Relaxed structures from a DFT study of Al(CH3)2Cp adsorbed on Al/Ir-terminated IrAl(110)

They can include metastable forms and reference structures, such as a clean host or a free molecule. Learned potentials proposed many of the starting structures, and made any amorphous part.

A slab (Al33C7H11Ir32), relaxed in rev-vdW-DF2 with the first 32 atoms held:
83
Lattice="10.4141 0 0 -3.4714 9.8185 0 0 0 25" pbc="T T F"
Ir 0.868 1.227 6
Al 3.471 1.227 6
Ir 6.075 1.227 6
Al 8.678 1.227 6
Al 0 3.682 6
Ir 2.603 3.682 6
Al 5.207 3.682 6
Ir 7.81 3.682 6
Ir -0.868 6.136 6
Al 1.736 6.136 6
Ir 4.339 6.136 6
Al 6.943 6.136 6
Al -1.736 8.591 6
Ir 0.868 8.591 6
Al 3.471 8.591 6
Ir 6.075 8.591 6
Al 0 0 8.126
Ir 2.603 0 8.126
Al 5.207 0 8.126
Ir 7.81 0 8.126
Ir -0.868 2.455 8.126
Al 1.736 2.455 8.126
Ir 4.339 2.455 8.126
Al 6.943 2.455 8.126
Al -1.736 4.909 8.126
Ir 0.868 4.909 8.126
Al 3.471 4.909 8.126
Ir 6.075 4.909 8.126
Ir -2.603 7.364 8.126
Al 0 7.364 8.126
Ir 2.603 7.364 8.126
Al 5.207 7.364 8.126
Ir 0.906 1.197 10.223
Ir 6.077 1.226 10.189
Ir 2.571 3.698 10.217
Ir 7.815 3.675 10.196
Ir -0.845 6.114 10.229
Al 6.934 6.121 10.236
Ir 4.305 6.17 10.22
Ir 0.865 8.595 10.249
Ir 6.082 8.585 10.2
Al 3.48 1.231 10.286
Al 8.683 1.225 10.257
Al -0.009 3.665 10.296
Al 5.217 3.689 10.258
Al 1.733 6.14 10.287
Al -1.735 8.588 10.306
Al 3.482 8.606 10.3
Ir 7.832 0.048 12.294
Ir 9.514 2.417 12.288
Ir 4.364 2.486 12.264
Ir 6.086 4.936 12.267
Ir 7.795 7.347 12.308
Al 5.254 0.038 12.402
Al 1.7 2.461 12.408
Ir 0.899 4.934 12.418
Al 3.544 4.883 12.391
Ir 2.576 7.33 12.422
Al -0.016 7.368 12.419
Ir 2.617 0.057 12.496
Al 8.662 4.891 12.467
Al 5.226 7.405 12.483
Al 6.919 9.813 12.489
Al 6.939 2.484 12.573
C 1.815 5.16 14.432
C 2.658 6.407 14.434
Al -1.528 8.117 14.401
C 0.425 5.565 14.484
C 1.759 7.544 14.475
C 2.886 0.483 14.659
H 3.603 1.319 14.682
C 0.334 7.063 14.72
H 2.182 4.252 14.916
H 3.63 6.409 14.933
H 2.085 8.473 14.949
H -0.315 4.914 14.957
H 1.974 0.826 15.168
H -0.1 9.543 15.31
H 0.125 7.214 15.803
H 7.007 8.812 16.014
C -2.533 8.145 16.093
H 7.495 7.133 16.3
H -1.935 8.469 16.96

A slab (Al33C7H11Ir32), relaxed in rev-vdW-DF2 with the first 32 atoms held:
83
Lattice="10.4141 0 0 -3.4714 9.8185 0 0 0 25" pbc="T T F"
Ir 0.868 1.227 6
Al 3.471 1.227 6
Ir 6.075 1.227 6
Al 8.678 1.227 6
Al 0 3.682 6
Ir 2.603 3.682 6
Al 5.207 3.682 6
Ir 7.81 3.682 6
Ir -0.868 6.136 6
Al 1.736 6.136 6
Ir 4.339 6.136 6
Al 6.943 6.136 6
Al -1.736 8.591 6
Ir 0.868 8.591 6
Al 3.471 8.591 6
Ir 6.075 8.591 6
Al 0 0 8.126
Ir 2.603 0 8.126
Al 5.207 0 8.126
Ir 7.81 0 8.126
Ir -0.868 2.455 8.126
Al 1.736 2.455 8.126
Ir 4.339 2.455 8.126
Al 6.943 2.455 8.126
Al -1.736 4.909 8.126
Ir 0.868 4.909 8.126
Al 3.471 4.909 8.126
Ir 6.075 4.909 8.126
Ir -2.603 7.364 8.126
Al 0 7.364 8.126
Ir 2.603 7.364 8.126
Al 5.207 7.364 8.126
Ir 0.874 1.22 10.197
Ir 6.041 1.245 10.212
Al -0.002 3.671 10.248
Ir 2.629 3.665 10.237
Ir 7.784 3.709 10.219
Ir -0.861 6.13 10.191
Ir 4.373 6.109 10.239
Ir 0.862 8.592 10.195
Al 3.48 8.593 10.245
Ir 6.084 8.588 10.19
Al 3.464 1.219 10.303
Al 8.681 1.222 10.265
Al 5.202 3.684 10.308
Al 1.747 6.138 10.277
Al 6.956 6.147 10.303
Al -1.734 8.587 10.256
Ir -0.86 2.46 12.259
Ir 0.864 4.923 12.302
Ir -2.572 7.41 12.288
Ir 2.635 7.402 12.253
Ir -0.899 9.776 12.292
Ir 4.33 9.803 12.265
Al 7.009 2.402 12.392
Al 1.73 2.452 12.445
Ir 4.377 2.468 12.423
Ir 6.06 4.875 12.421
Al -1.704 4.947 12.468
Al 0.011 7.346 12.511
Al 5.239 7.391 12.452
Al 1.718 9.801 12.463
Al 10.388 0.011 12.552
Al 3.409 4.952 12.628
C 5.371 2.687 14.43
C 6.178 3.953 14.433
C 3.975 3.05 14.524
C 5.248 5.063 14.489
C 3.836 4.542 14.706
Al 1.61 5.215 14.722
H 5.772 1.774 14.879
H 7.154 3.979 14.924
H 3.259 2.38 15.003
H 5.536 6.004 14.963
H 2.427 7.682 15.214
H 0.962 2.748 15.463
C 1.7 6.975 15.648
H 0.72 7.484 15.646
H 3.542 4.795 15.744
C 0.911 3.762 15.891
H -0.161 3.966 16.065
H 1.975 6.816 16.707
H 1.404 3.749 16.879
